Relaxed surfaces of CaV3O6 (P42/nmc)

Miller indices refer to the conventional cell with roughly a = 7.5 Å, c = 7.5 Å. A slab's termination, or an adsorbate's site, needn't be the most stable one. Unless it was free, the lattice is the bulk crystal's, which may come from another functional.

A (110) slab with Cl added as an adsorbate (8 Ca, 1 Cl, 48 O and 24 V atoms, net moment 39 μB), relaxed in RPBE with the first 40 atoms held:
81
Lattice="7.6558 0 0 0 10.62 0 0 0 25.02" pbc="T T F"
O 4.693 1.669 6.258
O 6.79 3.641 6.258
O 2.963 6.979 6.258
O 0.865 8.951 6.258
O 1.86 0.804 6.984
O 1.968 4.506 6.984
O 5.796 6.114 6.984
O 5.688 9.816 6.984
V 3.875 0.191 7.231
V 5.742 2.655 7.229
V 7.609 5.119 7.231
V 3.781 5.501 7.231
V 1.914 7.965 7.229
V 0.047 10.429 7.231
V 1.914 2.655 7.397
V 5.742 7.965 7.397
O 6.931 1.578 8.17
O 4.552 3.732 8.17
O 0.725 6.888 8.17
O 3.103 9.042 8.17
O 4.057 1.012 8.901
O 7.426 4.298 8.901
O 3.598 6.322 8.901
O 0.229 9.608 8.901
O 1.914 2.655 9.262
O 5.742 7.965 9.262
Ca 2.101 0 9.928
Ca 5.929 0 9.928
V 0 2.655 9.928
V 3.828 2.655 9.928
Ca 1.727 5.31 9.928
Ca 5.555 5.31 9.928
V 0 7.965 9.928
V 3.828 7.965 9.928
O 5.742 2.655 10.594
O 1.914 7.965 10.594
O 0.25 1.022 10.95
O 3.578 4.288 10.95
O 7.406 6.332 10.95
O 4.078 9.598 10.95
O 0.655 3.676 11.543
O 7.028 9.004 11.526
O 3.194 1.612 11.583
O 4.279 7.006 11.699
V 2.353 7.792 12.448
V 5.839 7.894 12.434
V 1.86 2.585 12.489
O 1.925 5.935 12.546
O 1.933 10.004 12.544
O 5.746 0.62 12.603
V 5.799 2.56 12.617
O 5.742 4.641 12.632
V 0.087 10.583 12.579
V 3.851 10.564 12.617
V 3.794 5.215 12.656
V 7.654 5.217 12.663
O 0.576 1.648 13.545
O 3.156 3.551 13.55
O 7.003 6.878 13.607
O 4.708 8.941 13.629
O 0.287 4.355 14.349
O 2.223 8.153 14.25
O 7.547 9.522 14.511
O 3.724 0.788 14.552
O 5.766 2.655 14.583
O 3.935 6.12 14.679
V 3.874 7.948 15.028
V 3.706 2.616 15.085
V 7.412 7.816 15.116
V 0.084 2.442 15.312
Ca 5.828 4.969 15.395
Ca 5.598 10.423 15.436
Ca 1.846 10.464 15.437
O 1.928 2.443 15.655
Ca 1.98 5.006 15.811
O 5.869 7.784 15.876
O 7.381 1.027 16.197
O 0.788 7.011 16.166
O 4.055 3.764 16.317
O 3.615 9.088 16.297
Cl 7.468 3.931 17.365

A (110) slab with H added as an adsorbate (8 Ca, 1 H, 48 O and 24 V atoms, net moment 41 μB), relaxed in RPBE with the first 40 atoms held:
81
Lattice="7.6558 0 0 0 10.62 0 0 0 25.02" pbc="T T F"
O 4.693 1.669 6.258
O 6.79 3.641 6.258
O 2.963 6.979 6.258
O 0.865 8.951 6.258
O 1.86 0.804 6.984
O 1.968 4.506 6.984
O 5.796 6.114 6.984
O 5.688 9.816 6.984
V 3.875 0.191 7.231
V 5.742 2.655 7.229
V 7.609 5.119 7.231
V 3.781 5.501 7.231
V 1.914 7.965 7.229
V 0.047 10.429 7.231
V 1.914 2.655 7.397
V 5.742 7.965 7.397
O 6.931 1.578 8.17
O 4.552 3.732 8.17
O 0.725 6.888 8.17
O 3.103 9.042 8.17
O 4.057 1.012 8.901
O 7.426 4.298 8.901
O 3.598 6.322 8.901
O 0.229 9.608 8.901
O 1.914 2.655 9.262
O 5.742 7.965 9.262
Ca 2.101 0 9.928
Ca 5.929 0 9.928
V 0 2.655 9.928
V 3.828 2.655 9.928
Ca 1.727 5.31 9.928
Ca 5.555 5.31 9.928
V 0 7.965 9.928
V 3.828 7.965 9.928
O 5.742 2.655 10.594
O 1.914 7.965 10.594
O 0.25 1.022 10.95
O 3.578 4.288 10.95
O 7.406 6.332 10.95
O 4.078 9.598 10.95
O 0.572 3.681 11.613
O 6.992 8.871 11.579
O 3.366 1.606 11.71
O 4.146 7.075 11.725
V 5.188 2.221 12.35
V 1.723 2.439 12.426
V 0.06 10.445 12.438
V 5.978 7.437 12.51
V 2.361 7.857 12.524
O 5.757 0.463 12.579
O 1.931 5.943 12.596
O 1.901 9.839 12.584
V 3.73 5.223 12.67
V 0.093 5.311 12.692
V 3.9 10.284 12.712
O 5.757 5.338 12.765
O 0.554 1.411 13.627
O 2.832 3.551 13.631
O 5.046 8.783 13.736
O 7.47 7.062 13.857
O 5.35 2.822 14.042
O 2.504 8.225 14.458
O 3.734 0.637 14.586
O 3.855 5.931 14.615
O 0.178 4.161 14.689
V 3.66 2.481 14.951
V 4.167 7.696 14.995
V 0.279 2.402 15.127
Ca 5.699 4.779 15.313
Ca 5.744 10.502 15.387
V 7.473 7.531 15.599
Ca 2.121 4.917 15.697
Ca 2.068 10.171 15.655
O 7.628 9.271 15.784
O 1.836 2.133 15.896
O 5.842 7.068 16.078
O 6.791 1.763 16.193
O 4.004 3.573 16.278
O 0.894 6.629 16.541
O 4.048 9.137 16.526
H 4.372 8.74 17.349

A (110) slab (8 Ca, 48 O and 24 V atoms, net moment 40 μB), relaxed in RPBE with the first 40 atoms held:
80
Lattice="7.6558 0 0 0 10.62 0 0 0 25.02" pbc="T T F"
O 4.693 1.669 6.258
O 6.79 3.641 6.258
O 2.963 6.979 6.258
O 0.865 8.951 6.258
O 1.86 0.804 6.984
O 1.968 4.506 6.984
O 5.796 6.114 6.984
O 5.688 9.816 6.984
V 3.875 0.191 7.231
V 5.742 2.655 7.229
V 7.609 5.119 7.231
V 3.781 5.501 7.231
V 1.914 7.965 7.229
V 0.047 10.429 7.231
V 1.914 2.655 7.397
V 5.742 7.965 7.397
O 6.931 1.578 8.17
O 4.552 3.732 8.17
O 0.725 6.888 8.17
O 3.103 9.042 8.17
O 4.057 1.012 8.901
O 7.426 4.298 8.901
O 3.598 6.322 8.901
O 0.229 9.608 8.901
O 1.914 2.655 9.262
O 5.742 7.965 9.262
Ca 2.101 0 9.928
Ca 5.929 0 9.928
V 0 2.655 9.928
V 3.828 2.655 9.928
Ca 1.727 5.31 9.928
Ca 5.555 5.31 9.928
V 0 7.965 9.928
V 3.828 7.965 9.928
O 5.742 2.655 10.594
O 1.914 7.965 10.594
O 0.25 1.022 10.95
O 3.578 4.288 10.95
O 7.406 6.332 10.95
O 4.078 9.598 10.95
O 0.567 3.689 11.61
O 6.988 8.887 11.573
O 3.371 1.614 11.719
O 4.157 7.074 11.715
V 5.203 2.204 12.348
V 1.756 2.492 12.436
V 0.062 10.468 12.448
V 5.973 7.47 12.489
V 2.288 7.838 12.519
O 5.757 0.449 12.579
O 1.941 5.921 12.585
O 1.899 9.852 12.572
V 3.749 5.243 12.704
V 0.089 5.323 12.681
V 3.896 10.264 12.727
O 5.765 5.359 12.823
O 0.57 1.453 13.605
O 2.849 3.567 13.667
O 7.55 7.123 13.749
O 5.003 8.755 13.758
O 5.352 2.833 14.029
O 2.458 8.212 14.431
O 3.768 0.62 14.632
O 3.839 5.979 14.733
O 0.189 4.13 14.778
V 3.699 2.456 14.951
V 0.294 2.367 15.146
V 4.09 7.782 15.084
Ca 5.699 4.786 15.334
V 7.562 7.539 15.52
Ca 5.691 10.372 15.595
O 0.013 9.277 15.743
Ca 2.159 4.87 15.781
Ca 2.135 10.113 15.757
O 1.838 2.098 15.921
O 5.983 7.04 15.982
O 6.79 1.695 16.166
O 4.041 3.507 16.301
O 4.028 8.913 16.428
O 0.986 6.665 16.477

A (110) slab with N added as an adsorbate (8 Ca, 1 N, 48 O and 24 V atoms, net moment 37 μB), relaxed in RPBE with the first 40 atoms held:
81
Lattice="7.6558 0 0 0 10.62 0 0 0 25.02" pbc="T T F"
O 7.329 1.319 6.246
O 4.155 3.991 6.246
O 0.327 6.629 6.246
O 3.501 9.301 6.246
O 1.914 2.655 6.809
O 5.742 7.965 6.809
Ca 5.616 0.036 7.193
Ca 2.04 5.346 7.193
Ca 5.868 5.274 7.193
Ca 1.788 10.584 7.193
V 0.114 2.541 7.378
V 3.714 2.769 7.378
V 7.542 7.851 7.378
V 3.942 8.079 7.378
O 5.742 2.655 7.976
O 1.914 7.965 7.976
O 3.642 0.959 8.065
O 0.186 4.351 8.065
O 4.014 6.269 8.065
O 7.47 9.661 8.065
O 0.652 1.622 8.935
O 3.176 3.688 8.935
O 7.004 6.932 8.935
O 4.48 8.998 8.935
V 0 0 9.937
V 3.828 0 9.937
O 5.742 0.666 9.937
V 1.914 2.655 9.937
V 5.742 2.655 9.937
O 5.742 4.644 9.937
V 0 5.31 9.937
V 3.828 5.31 9.937
O 1.914 5.976 9.937
V 1.914 7.965 9.937
V 5.742 7.965 9.937
O 1.914 9.954 9.937
O 3.161 1.642 10.95
O 0.667 3.668 10.95
O 4.495 6.952 10.95
O 6.989 8.978 10.95
O 0.252 0.994 11.641
O 3.559 4.294 11.58
O 7.414 6.282 11.577
O 4.075 9.613 11.575
O 5.732 2.683 11.971
O 1.895 7.988 11.953
Ca 5.56 5.247 12.449
V 7.653 7.913 12.521
Ca 5.954 0.038 12.577
V 3.794 2.673 12.583
Ca 1.731 5.307 12.567
V 3.852 8.026 12.611
Ca 2.048 10.541 12.579
V 7.64 2.634 12.674
O 5.758 7.952 13.204
O 1.935 2.669 13.33
O 4.049 0.963 13.565
O 7.365 4.279 13.64
O 3.602 6.378 13.592
O 0.052 9.56 13.814
O 0.627 6.87 14.344
O 3.032 8.993 14.288
O 6.97 1.577 14.377
O 4.026 3.919 14.481
V 6.578 8.236 14.932
V 3.906 0.042 15.176
V 2.606 2.737 15.152
V 4.154 5.686 15.214
V 7.481 4.98 15.335
V 1.938 7.861 15.279
O 2.052 0.784 15.444
O 5.903 6.291 15.431
O 5.403 9.588 15.417
V 0.305 0.04 15.58
O 1.503 3.919 15.732
V 6.168 2.086 15.934
O 4.38 1.698 16.112
O 2.97 6.68 16.199
O 0.721 8.887 16.215
O 6.494 3.729 16.38
N 7.13 0.947 16.861

A (110) slab (8 Ca, 48 O and 24 V atoms, net moment 38 μB), relaxed in RPBE with the first 40 atoms held:
80
Lattice="7.6558 0 0 0 10.62 0 0 0 25.02" pbc="T T F"
O 7.329 1.319 6.246
O 4.155 3.991 6.246
O 0.327 6.629 6.246
O 3.501 9.301 6.246
O 1.914 2.655 6.809
O 5.742 7.965 6.809
Ca 5.616 0.036 7.193
Ca 2.04 5.346 7.193
Ca 5.868 5.274 7.193
Ca 1.788 10.584 7.193
V 0.114 2.541 7.378
V 3.714 2.769 7.378
V 7.542 7.851 7.378
V 3.942 8.079 7.378
O 5.742 2.655 7.976
O 1.914 7.965 7.976
O 3.642 0.959 8.065
O 0.186 4.351 8.065
O 4.014 6.269 8.065
O 7.47 9.661 8.065
O 0.652 1.622 8.935
O 3.176 3.688 8.935
O 7.004 6.932 8.935
O 4.48 8.998 8.935
V 0 0 9.937
V 3.828 0 9.937
O 5.742 0.666 9.937
V 1.914 2.655 9.937
V 5.742 2.655 9.937
O 5.742 4.644 9.937
V 0 5.31 9.937
V 3.828 5.31 9.937
O 1.914 5.976 9.937
V 1.914 7.965 9.937
V 5.742 7.965 9.937
O 1.914 9.954 9.937
O 3.161 1.642 10.95
O 0.667 3.668 10.95
O 4.495 6.952 10.95
O 6.989 8.978 10.95
O 0.27 0.995 11.635
O 3.568 4.301 11.623
O 7.422 6.281 11.578
O 4.088 9.644 11.62
O 5.719 2.647 11.965
O 1.914 7.986 11.965
Ca 5.549 5.291 12.445
V 3.793 2.625 12.526
V 0.008 7.906 12.517
Ca 2.064 10.506 12.541
Ca 5.952 0.06 12.583
V 7.641 2.657 12.64
Ca 1.726 5.312 12.589
V 3.863 8.019 12.633
O 5.77 7.929 13.22
O 1.922 2.75 13.301
O 7.28 4.285 13.647
O 3.613 6.347 13.642
O 4.035 1.062 13.682
O 0.083 9.556 13.79
O 7.038 1.555 14.35
O 3.046 9.031 14.339
O 0.619 6.888 14.356
O 4.001 3.926 14.832
V 6.595 8.217 14.943
V 2.464 2.831 15.114
V 3.961 0.052 15.251
V 7.448 4.99 15.35
V 4.133 5.738 15.298
V 1.917 7.912 15.31
V 0.389 0.064 15.399
O 5.513 9.591 15.429
O 5.887 6.327 15.517
O 2.051 0.932 15.577
O 1.397 4.112 15.695
V 6.166 2.145 15.836
O 0.706 8.94 16.229
O 2.966 6.774 16.254
O 4.709 1.41 16.424
O 6.557 3.691 16.472

A (001) slab (8 Ca, 48 O and 24 V atoms, net moment 40 μB), relaxed in r2SCAN with the first 36 atoms held:
80
Lattice="7.4057 0 0 0 7.4057 0 0 0 30.0284" pbc="T T F"
V 0 0 11.892
V 3.703 0 11.892
V 0 3.703 11.892
V 3.703 3.703 11.892
O 5.554 4.118 12.15
O 5.554 6.99 12.15
O 4.128 1.851 12.522
O 6.981 1.851 12.522
Ca 1.851 1.851 13.567
V 5.554 1.851 13.768
O 0.462 4.164 13.768
O 3.241 4.164 13.768
V 1.851 5.554 13.768
O 0.462 6.944 13.768
O 3.241 6.944 13.768
Ca 5.554 5.554 13.969
O 5.554 0.425 15.014
O 5.554 3.278 15.014
O 0.416 1.851 15.386
O 3.287 1.851 15.386
V 0 0 15.644
V 3.703 0 15.644
V 0 3.703 15.644
V 3.703 3.703 15.644
O 4.118 5.554 15.902
O 6.99 5.554 15.902
O 1.851 4.128 16.274
O 1.851 6.981 16.274
Ca 1.851 1.851 17.319
O 4.164 0.462 17.52
O 6.944 0.462 17.52
V 5.554 1.851 17.52
O 4.164 3.241 17.52
O 6.944 3.241 17.52
V 1.851 5.554 17.52
Ca 5.554 5.554 17.722
O 0.376 2.137 7.754
O 3.327 2.137 7.754
O 5.554 0.583 7.948
V 3.754 0.138 8.098
V 7.355 0.138 8.098
O 4.059 5.508 8.125
O 7.05 5.508 8.125
V 0.155 3.8 8.32
V 3.548 3.8 8.32
O 1.851 7.125 8.583
O 1.851 4.16 9.01
V 5.554 1.734 9.816
Ca 1.851 1.828 9.801
O 4.246 3.303 9.942
O 6.863 3.303 9.942
O 4.072 0.543 9.988
O 7.036 0.543 9.988
Ca 5.554 5.543 10.125
V 1.851 5.866 10.061
O 0.376 5.565 11.2
O 3.327 5.565 11.2
O 1.851 0.301 11.522
O 1.851 3.233 11.641
O 0.391 5.543 18.674
O 3.312 5.543 18.674
O 1.851 0.366 19.121
O 1.851 3.173 19.11
V 0.115 3.746 19.403
V 3.588 3.746 19.403
V 0.007 7.346 19.425
V 3.696 7.346 19.425
O 5.554 6.91 19.734
O 5.554 3.949 19.849
O 4.01 1.849 20.115
O 7.098 1.849 20.115
V 5.554 2.386 20.973
Ca 1.851 1.638 21.065
O 0.548 4.367 21.103
O 3.154 4.367 21.103
O 0.516 6.921 21.293
O 3.186 6.921 21.293
Ca 5.554 5.456 21.513
V 1.851 5.637 21.544
O 5.554 3.136 22.438

A (102) slab (16 Ca, 96 O and 48 V atoms, net moment 80 μB), relaxed in r2SCAN with the first 62 atoms held:
160
Lattice="7.4057 0 0 0 16.6039 0 0 0 28.806" pbc="T T F"
O 1.851 2.038 11.904
O 4.128 3.72 12.047
O 6.981 3.72 12.047
O 0.462 6.347 12.113
O 3.241 6.347 12.113
V 0 1.784 12.322
V 3.703 1.784 12.322
V 0 10.086 12.322
V 3.703 10.086 12.322
O 4.164 13.825 12.531
O 6.944 13.825 12.531
O 0.425 16.452 12.597
O 3.278 16.452 12.597
O 5.554 1.53 12.74
Ca 1.851 4.193 12.979
Ca 1.851 12.495 12.979
O 1.851 9.992 13.076
V 5.554 4.284 13.159
V 5.554 12.586 13.159
O 4.118 8.551 13.389
O 6.99 8.551 13.389
O 5.554 6.119 13.626
O 4.164 11.346 13.787
O 6.944 11.346 13.787
V 0 6.783 13.995
V 3.703 6.783 13.995
O 1.851 14.598 13.953
V 0 15.085 13.995
V 3.703 15.085 13.995
O 5.554 15.573 14.038
O 0.462 2.22 14.204
O 3.241 2.22 14.204
O 1.851 7.447 14.365
O 0.416 5.015 14.602
O 3.287 5.015 14.602
V 1.851 0.981 14.832
V 1.851 9.283 14.832
O 5.554 3.574 14.915
Ca 5.554 1.072 15.012
Ca 5.554 9.374 15.012
O 1.851 12.036 15.251
O 4.128 13.718 15.394
O 6.981 13.718 15.394
O 0.462 16.345 15.46
O 3.241 16.345 15.46
V 0 3.48 15.669
V 3.703 3.48 15.669
V 0 11.782 15.669
V 3.703 11.782 15.669
O 4.164 7.219 15.878
O 6.944 7.219 15.878
O 0.425 9.846 15.944
O 3.278 9.846 15.944
O 5.554 11.528 16.087
Ca 1.851 5.888 16.326
Ca 1.851 14.19 16.326
O 1.851 3.386 16.423
V 5.554 5.979 16.506
V 5.554 14.281 16.506
O 4.118 1.945 16.736
O 6.99 1.945 16.736
O 5.554 16.117 16.973
O 0.441 15.609 7.685
O 3.262 15.609 7.685
V 1.851 14.278 8.064
Ca 5.554 5.267 8.274
Ca 5.554 14.093 8.39
O 5.554 0.485 8.5
O 1.851 8.175 8.623
O 3.981 10.165 8.709
O 7.128 10.165 8.709
O 0.518 13.134 8.747
O 3.185 13.134 8.747
V 1.851 6.265 8.897
O 3.756 6.494 8.863
O 7.352 6.494 8.863
V 3.801 16.541 9.072
V 7.307 16.541 9.072
O 4.175 3.655 9.151
O 6.934 3.655 9.151
V 0 8.431 9.244
V 3.703 8.431 9.244
Ca 1.851 11.169 9.226
V 5.554 2.359 9.502
O 5.554 8.403 9.549
Ca 1.851 2.52 9.729
V 5.554 10.617 9.711
O 1.851 0.035 9.769
O 5.554 12.594 10.092
O 4.224 15.119 10.097
O 6.885 15.119 10.097
O 1.851 4.818 10.203
O 4.072 1.324 10.388
O 7.037 1.324 10.388
V 3.794 5.063 10.62
V 7.315 5.063 10.62
V 0.023 13.29 10.63
V 3.68 13.29 10.63
O 5.554 5.546 10.688
O 0.512 8.701 10.946
O 3.191 8.701 10.946
O 1.851 14.032 11.062
O 0.464 11.59 11.181
O 3.238 11.59 11.181
V 1.851 15.855 11.51
O 5.554 10.187 11.582
Ca 5.554 7.638 11.735
Ca 5.554 15.93 11.756
V 1.851 7.766 12.097
O 4.152 4.751 17.165
O 6.957 4.751 17.165
V 0.004 0.138 17.326
V 3.698 0.138 17.326
O 1.851 7.946 17.3
V 0.013 8.493 17.307
V 3.69 8.493 17.307
O 5.554 8.963 17.443
O 0.445 12.24 17.559
O 3.258 12.24 17.559
O 1.851 0.829 17.762
O 0.441 15.046 17.915
O 3.262 15.046 17.915
V 1.851 2.673 18.182
Ca 5.554 2.772 18.328
Ca 5.554 11.239 18.306
O 5.554 13.753 18.411
O 4.117 7.098 18.738
O 6.992 7.098 18.738
O 0.506 9.82 18.687
O 3.197 9.82 18.687
V 1.851 11.362 18.68
V 3.781 5.189 18.981
V 7.327 5.189 18.981
O 1.851 5.479 18.981
O 4.2 0.575 19.204
O 6.908 0.575 19.204
V 0.035 13.488 19.157
V 3.668 13.488 19.157
O 0.359 3.191 19.285
O 3.343 3.191 19.285
O 1.851 13.301 19.497
O 5.554 4.901 19.56
Ca 1.851 7.782 19.672
Ca 1.851 15.822 19.738
V 5.554 8 19.815
V 5.554 15.683 19.791
O 5.554 9.867 20.08
O 4.035 11.948 20.076
O 7.073 11.948 20.076
O 4.026 14.81 20.395
O 7.082 14.81 20.395
V 3.72 1.787 20.499
V 7.389 1.787 20.499
V 0.042 10.137 20.455
V 3.661 10.137 20.455
O 1.851 10.547 20.69
O 1.851 1.381 20.858
O 5.554 2.038 20.954
O 3.802 8.462 20.986
O 7.307 8.462 20.986
